Relaxed crystal structures

La2Mn3Cu9P7 (P-6), relaxed in r2SCAN:
{"group": "P-6", "cell": {"a": 9.596, "c": 3.894}, "sites": [["La", "1a", 0, 0, 0], ["La", "1d", "1/3", "2/3", 0.5], ["Mn", "3j", 0.4497, 0.212, 0], ["Cu", "3j", 0.0888, 0.7098, 0], ["Cu", "3k", 0.0345, 0.2811, 0.5], ["Cu", "3k", 0.5078, 0.4532, 0.5], ["P", "1f", "2/3", "1/3", 0.5], ["P", "3j", 0.076, 0.4464, 0], ["P", "3k", 0.2517, 0.2195, 0.5]]}

GdMnCu4 (F-43m), relaxed in r2SCAN:
{"group": "F-43m", "cell": {"a": 7.114}, "sites": [["Gd", "4a", 0, 0, 0], ["Mn", "4c", 0.25, 0.25, 0.25], ["Cu", "16e", 0.6233, 0.6233, 0.6233]]}

GdMnNi2Cu2 (Imm2), relaxed in r2SCAN:
{"group": "Imm2", "cell": {"a": 5.018, "b": 4.901, "c": 6.974}, "sites": [["Gd", "2a", 0, 0, 0], ["Mn", "2b", 0, 0.5, 0.2456], ["Ni", "4c", 0.2463, 0, 0.3736], ["Cu", "4d", 0, 0.2485, 0.6209]]}

GdMnNi2Cu2 (Cmmm), relaxed in r2SCAN:
{"group": "Cmmm", "cell": {"a": 5.055, "b": 8.677, "c": 3.997}, "sites": [["Gd", "2a", 0, 0, 0], ["Mn", "2c", 0.5, 0, 0.5], ["Ni", "4i", 0, 0.3338, 0], ["Cu", "4f", 0.25, 0.25, 0.5]]}

GdMnCu4 (Cmmm), relaxed in r2SCAN:
{"group": "Cmmm", "cell": {"a": 5.052, "b": 8.913, "c": 4.097}, "sites": [["Gd", "2a", 0, 0, 0], ["Mn", "2c", 0.5, 0, 0.5], ["Cu", "4i", 0, 0.3278, 0], ["Cu", "4f", 0.25, 0.25, 0.5]]}

GdMnCoCu3 (Amm2), relaxed in r2SCAN:
{"group": "Amm2", "cell": {"a": 4.034, "b": 5.028, "c": 8.871}, "sites": [["Gd", "2a", 0, 0, 0], ["Mn", "2b", 0.5, 0, 0.5022], ["Co", "2a", 0, 0, 0.3413], ["Cu", "2a", 0, 0, 0.6735], ["Cu", "4e", 0.5, 0.2477, 0.254]]}

GdMnNiCu3 (Amm2), relaxed in r2SCAN:
{"group": "Amm2", "cell": {"a": 4.045, "b": 5.066, "c": 8.754}, "sites": [["Gd", "2a", 0, 0, 0], ["Mn", "2b", 0.5, 0, 0.4965], ["Ni", "2a", 0, 0, 0.3353], ["Cu", "2a", 0, 0, 0.6703], ["Cu", "4e", 0.5, 0.249, 0.2484]]}

Gd2Mn2Ni6Cu9 (R-3m), relaxed in r2SCAN:
{"group": "R-3m", "cell": {"a": 8.357, "c": 12.464}, "sites": [["Gd", "6c", 0, 0, 0.3425], ["Mn", "6c", 0, 0, 0.0929], ["Cu", "9d", 0.5, 0, 0.5], ["Ni", "18f", 0.2975, 0, 0], ["Cu", "18h", 0.5, 0.5, 0.1554]]}

Gd2Mn2Ni5Cu3 (P2/m), relaxed in r2SCAN:
{"group": "P2/m", "cell": {"a": 5.02, "b": 4.003, "c": 8.641, "beta": 89.33}, "sites": [["Gd", "2m", 0.2531, 0, 0.2478], ["Mn", "2n", 0.2427, 0.5, 0.7524], ["Ni", "2m", 0.7599, 0, 0.0809], ["Ni", "2m", 0.7512, 0, 0.4177], ["Ni", "1b", 0, 0.5, 0], ["Cu", "1e", 0.5, 0.5, 0], ["Cu", "1f", 0, 0.5, 0.5], ["Cu", "1h", 0.5, 0.5, 0.5]]}

Gd2Mn2Ni5Cu3 (Cmcm), relaxed in r2SCAN:
{"group": "Cmcm", "cell": {"a": 8.056, "b": 9.99, "c": 8.625}, "sites": [["Gd", "8g", 0.2419, 0.1288, 0.25], ["Mn", "4c", 0, 0.8778, 0.25], ["Mn", "4b", 0, 0.5, 0], ["Ni", "16h", 0.2492, 0.8806, 0.0836], ["Ni", "4a", 0, 0, 0], ["Cu", "4c", 0, 0.3754, 0.25], ["Cu", "8f", 0, 0.2478, 0.0023]]}

Gd2Mn2Ni5Cu3 (R3m), relaxed in r2SCAN:
{"group": "R3m", "cell": {"a": 4.922, "c": 24.252}, "sites": [["Gd", "3a", 0, 0, 0.9375], ["Gd", "3a", 0, 0, 0.4331], ["Mn", "3a", 0, 0, 0.0574], ["Mn", "3a", 0, 0, 0.5667], ["Ni", "3a", 0, 0, 0.2486], ["Ni", "3a", 0, 0, 0.7468], ["Ni", "9b", 0.5018, 0.4982, -0.0015], ["Cu", "9b", 0.5016, 0.4984, 0.4987]]}

Gd2Mn2Ni5Cu3 (Cmc21), relaxed in r2SCAN:
{"group": "Cmc2_1", "cell": {"a": 8.084, "b": 9.927, "c": 8.658}, "sites": [["Gd", "8b", 0.2391, 0.1263, 0.25], ["Mn", "4a", 0, 0.8704, 0.2482], ["Mn", "4a", 0, 0.4975, 0.0021], ["Ni", "8b", 0.2488, 0.8759, 0.0804], ["Cu", "8b", 0.2498, 0.8732, 0.421], ["Ni", "4a", 0, -0.0004, 0.0001], ["Ni", "4a", 0, 0.2495, 0.0003], ["Ni", "4a", 0, 0.7505, 0.0016], ["Cu", "4a", 0, 0.3719, 0.2507]]}
